Relaxed structures: I4/mmm TiAl3(112) on Cmcm YSi(001)

5 cells of TiAl3(112) on 6 of YSi(001), with [02-1] along [1-10]; the film is strained by +0.6% and −1.5% in the plane and +0.3% along its normal. The learned potential PET-MAD placed the film on the substrate, for up to three pairs of terminations. DFT then relaxed up to 6 Å on each side of the interface, with the rest of the substrate held and the rest of the film rigid, and the same atoms of each slab alone.

The interface (90 Al, 36 Si, 30 Ti and 36 Y atoms), relaxed in r2SCAN+rVV10:
192
Lattice="-4.2762 10.5256 0 -10.6906 -5.2628 0 0 0 38.4" pbc="T T F"
Y -8.553 -1.405 7.478
Y -4.277 -1.405 7.478
Si -10.694 0.631 7.453
Si -6.418 0.631 7.453
Si -2.141 0.631 7.453
Y -10.691 3.858 7.478
Y -6.415 3.858 7.478
Y -2.139 3.858 7.478
Si -12.832 5.894 7.453
Si -8.556 5.894 7.453
Si -4.279 5.894 7.453
Y -4.277 9.121 7.478
Y -10.69 -3.775 9.375
Si -10.69 -0.788 9.385
Si -6.414 -0.788 9.385
Si -2.138 -0.788 9.385
Y -12.828 1.488 9.375
Y -8.552 1.488 9.375
Y -4.275 1.488 9.375
Si -12.828 4.475 9.385
Si -8.552 4.475 9.385
Si -4.276 4.475 9.385
Y -10.69 6.751 9.375
Y -6.413 6.751 9.375
Y -8.553 -1.492 11.308
Y -4.276 -1.492 11.308
Si -10.691 0.765 11.327
Si -6.415 0.765 11.327
Si -2.139 0.765 11.327
Y -10.691 3.77 11.308
Y -6.415 3.77 11.308
Y -2.138 3.77 11.308
Si -12.829 6.028 11.327
Si -8.553 6.028 11.327
Si -4.277 6.028 11.327
Y -4.276 9.033 11.308
Y -10.696 -3.793 13.243
Si -10.696 -0.82 13.236
Si -6.418 -0.839 13.246
Si -2.135 -0.843 13.217
Y -12.823 1.471 13.207
Y -8.558 1.453 13.227
Si -8.561 4.428 13.231
Si -4.274 4.413 13.21
Si -12.83 4.45 13.243
Y -6.419 6.701 13.224
Y -4.281 1.432 13.258
Y -10.703 6.72 13.258
Si -10.705 0.794 15.122
Si -4.249 6.016 15.091
Y -8.585 -1.479 15.241
Y -4.23 -1.54 15.192
Si -6.445 0.71 15.192
Si -2.111 0.734 15.187
Y -6.408 3.71 15.171
Y -10.702 3.793 15.238
Y -2.149 3.777 15.185
Si -8.546 5.969 15.163
Si -12.856 6.066 15.187
Y -4.29 9.032 15.173
Y -12.872 1.626 16.931
Y -10.735 -3.612 17.025
Y -8.592 1.439 17.045
Y -4.245 1.376 17.024
Y -6.335 6.638 16.992
Y -10.667 6.725 17.033
Si -2.029 -0.854 17.14
Si -4.254 4.476 17.091
Si -6.344 -0.842 17.164
Si -10.876 -0.508 17.202
Si -8.479 4.468 17.162
Si -13.036 4.631 17.176
Al -2.298 4.343 18.916
Ti -4.425 9.622 19.182
Al -8.905 -4.196 19.347
Al -5.697 0.201 19.419
Al -9.527 3.201 19.375
Al -12.247 3.642 19.412
Al -8.914 7.99 19.42
Ti -7.42 -1.911 19.462
Al -10.131 -1.492 19.498
Al -2.97 -0.327 19.467
Ti -11.229 1.098 19.515
Al -6.733 2.745 19.462
Al -5.165 4.866 19.454
Ti -7.935 5.418 19.535
Al -3.357 6.948 19.6
Al -1.352 1.732 19.654
Ti -4.029 2.345 19.726
Al -6.086 7.468 19.692
Al -8.479 0.616 19.793
Al -10.571 5.936 19.776
Al -11.306 -0.604 21.75
Al -1.244 -0.053 21.748
Al -13.432 4.695 21.684
Ti -3.402 5.181 21.684
Ti -10.233 -3.216 21.752
Al -5.744 -1.607 21.759
Al -8.511 -1.121 21.846
Al -4.036 0.503 21.846
Ti -6.799 1.01 21.826
Al -12.37 2.031 21.816
Al -7.908 3.635 21.774
Ti -10.664 4.162 21.754
Al -6.2 5.762 21.848
Al -4.464 7.873 21.837
Ti -7.282 8.423 21.802
Al -9.627 1.544 21.874
Al -2.334 2.6 21.885
Al -5.159 3.148 21.863
Al -8.946 6.3 21.865
Al -11.754 6.826 21.866
Al -10.279 -4.914 24.102
Al -8.56 -2.801 24.1
Al -11.345 -2.283 24.101
Al -4.076 -1.23 24.101
Al -6.858 -0.704 24.102
Ti -9.634 -0.177 24.101
Al -12.409 0.356 24.1
Ti -2.364 0.876 24.101
Al -5.139 1.409 24.1
Al -7.924 1.927 24.101
Al -10.706 2.454 24.102
Ti -13.482 2.981 24.101
Al -3.437 3.506 24.102
Ti -6.213 4.033 24.101
Al -8.988 4.566 24.1
Al -11.773 5.085 24.101
Al -4.503 6.138 24.101
Al -7.285 6.664 24.102
Ti -10.061 7.191 24.101
Al -5.567 8.777 24.1
Al -6.883 -2.436 26.39
Al -9.665 -1.909 26.391
Al -2.395 -0.857 26.391
Ti -5.171 -0.33 26.39
Al -7.946 0.203 26.39
Al -10.731 0.722 26.39
Al -0.676 1.256 26.39
Al -3.462 1.774 26.39
Al -6.244 2.301 26.391
Ti -9.02 2.828 26.39
Al -11.795 3.361 26.39
Ti -1.75 3.881 26.39
Al -4.525 4.414 26.39
Al -7.31 4.932 26.39
Al -10.092 5.459 26.391
Ti -12.868 5.986 26.39
Al -2.823 6.511 26.391
Ti -5.599 7.038 26.39
Al -8.374 7.571 26.39
Al -3.889 9.142 26.39
Al -9.686 -3.637 28.644
Al -6.265 0.573 28.644
Al -10.113 3.731 28.644
Al -2.844 4.783 28.644
Al -6.692 7.941 28.644
Al -5.213 -2.047 28.679
Ti -7.995 -1.516 28.694
Al -10.765 -0.991 28.676
Al -3.495 0.061 28.676
Al -9.062 1.11 28.679
Ti -11.844 1.641 28.694
Al -1.792 2.163 28.679
Ti -4.574 2.694 28.694
Al -7.344 3.219 28.676
Al -12.91 4.268 28.679
Al -5.641 5.321 28.679
Ti -8.423 5.851 28.694
Al -11.192 6.377 28.676
Al -3.923 7.429 28.676
Ti -5.002 10.062 28.694
Ti -10.79 -2.72 30.908
Ti -3.52 -1.667 30.908
Ti -7.369 1.49 30.908
Ti -11.218 4.648 30.908
Ti -3.948 5.7 30.908
Al -8.08 -3.238 30.953
Al -6.331 -1.077 30.955
Al -9.202 -0.514 31.015
Al -11.929 -0.08 30.953
Al -1.932 0.539 31.015
Al -4.659 0.972 30.953
Al -10.18 2.081 30.955
Al -13.05 2.644 31.015
Al -2.91 3.133 30.955
Al -5.781 3.696 31.015
Al -8.508 4.13 30.953
Al -14.028 5.239 30.955
Al -6.759 6.291 30.955
Al -9.629 6.854 31.015
Al -5.087 8.34 30.953

The strained slab of I4/mmm TiAl3(112) alone (90 Al and 30 Ti atoms), relaxed in r2SCAN+rVV10:
120
Lattice="-4.2762 10.5256 0 -10.6906 -5.2628 0 0 0 25.6" pbc="T T F"
Al -9.073 -4.172 6.972
Al -5.652 0.038 6.972
Al -9.501 3.195 6.972
Al -2.231 4.248 6.972
Al -6.08 7.406 6.972
Ti -7.475 -1.977 7.145
Al -10.196 -1.449 7.08
Al -2.926 -0.396 7.08
Al -8.537 0.596 7.077
Ti -11.323 1.181 7.145
Al -1.268 1.648 7.078
Ti -4.054 2.233 7.145
Al -6.775 2.762 7.08
Al -12.386 3.753 7.077
Al -5.116 4.806 7.078
Ti -7.902 5.391 7.145
Al -10.624 5.919 7.08
Al -3.354 6.972 7.08
Al -8.965 7.964 7.077
Ti -4.481 9.601 7.146
Ti -10.264 -3.194 9.329
Ti -6.843 1.016 9.329
Ti -10.692 4.174 9.329
Ti -3.422 5.226 9.329
Ti -7.271 8.384 9.329
Al -5.783 -1.607 9.352
Al -8.575 -1.071 9.39
Al -11.339 -0.554 9.354
Al -1.306 -0.019 9.39
Al -4.07 0.498 9.354
Al -9.632 1.551 9.352
Al -12.424 2.087 9.39
Al -2.362 2.603 9.352
Al -5.154 3.139 9.39
Al -7.918 3.656 9.354
Al -13.48 4.708 9.352
Al -6.21 5.761 9.353
Al -9.003 6.297 9.39
Al -11.767 6.814 9.354
Al -4.497 7.866 9.354
Al -10.305 -4.907 11.656
Al -8.587 -2.794 11.654
Al -11.372 -2.276 11.654
Al -4.102 -1.223 11.654
Al -6.884 -0.697 11.656
Ti -9.661 -0.17 11.655
Al -12.435 0.363 11.654
Ti -2.391 0.883 11.655
Al -5.166 1.416 11.654
Al -7.951 1.935 11.654
Al -10.733 2.461 11.656
Ti -13.509 2.988 11.655
Al -3.463 3.514 11.656
Ti -6.239 4.041 11.655
Al -9.014 4.574 11.654
Al -11.8 5.092 11.654
Al -4.53 6.145 11.654
Al -7.312 6.671 11.656
Ti -10.088 7.198 11.655
Al -5.593 8.784 11.654
Al -6.91 -2.429 13.943
Al -9.691 -1.902 13.945
Al -2.422 -0.849 13.945
Ti -5.198 -0.322 13.944
Al -7.973 0.211 13.943
Al -10.758 0.729 13.943
Al -0.703 1.263 13.943
Al -3.489 1.782 13.943
Al -6.27 2.308 13.945
Ti -9.047 2.835 13.944
Al -11.822 3.368 13.943
Ti -1.777 3.888 13.944
Al -4.552 4.421 13.943
Al -7.337 4.939 13.943
Al -10.119 5.466 13.945
Ti -12.895 5.993 13.944
Al -2.849 6.519 13.945
Ti -5.626 7.045 13.944
Al -8.4 7.579 13.943
Al -3.916 9.15 13.943
Al -9.713 -3.63 16.197
Al -5.24 -2.04 16.233
Ti -8.022 -1.509 16.247
Al -10.792 -0.984 16.23
Al -3.522 0.068 16.23
Al -6.292 0.58 16.197
Al -9.088 1.118 16.233
Ti -11.87 1.648 16.247
Al -1.819 2.17 16.233
Ti -4.601 2.701 16.247
Al -7.371 3.226 16.23
Al -10.14 3.738 16.197
Al -12.937 4.275 16.233
Al -2.871 4.79 16.197
Al -5.667 5.328 16.233
Ti -8.45 5.859 16.247
Al -11.219 6.384 16.23
Al -3.95 7.436 16.23
Al -6.719 7.948 16.197
Ti -5.029 10.069 16.247
Al -8.107 -3.231 18.506
Ti -10.817 -2.713 18.461
Ti -3.547 -1.66 18.461
Al -6.358 -1.07 18.508
Al -11.956 -0.073 18.506
Al -4.686 0.98 18.506
Ti -7.396 1.497 18.461
Al -10.207 2.088 18.508
Al -2.937 3.14 18.508
Al -8.535 4.137 18.506
Ti -11.244 4.655 18.461
Al -14.055 5.246 18.508
Ti -3.975 5.708 18.461
Al -6.786 6.298 18.508
Al -5.114 8.348 18.506
Al -9.229 -0.507 18.569
Al -1.959 0.546 18.569
Al -13.077 2.651 18.569
Al -5.807 3.704 18.569
Al -9.656 6.861 18.569
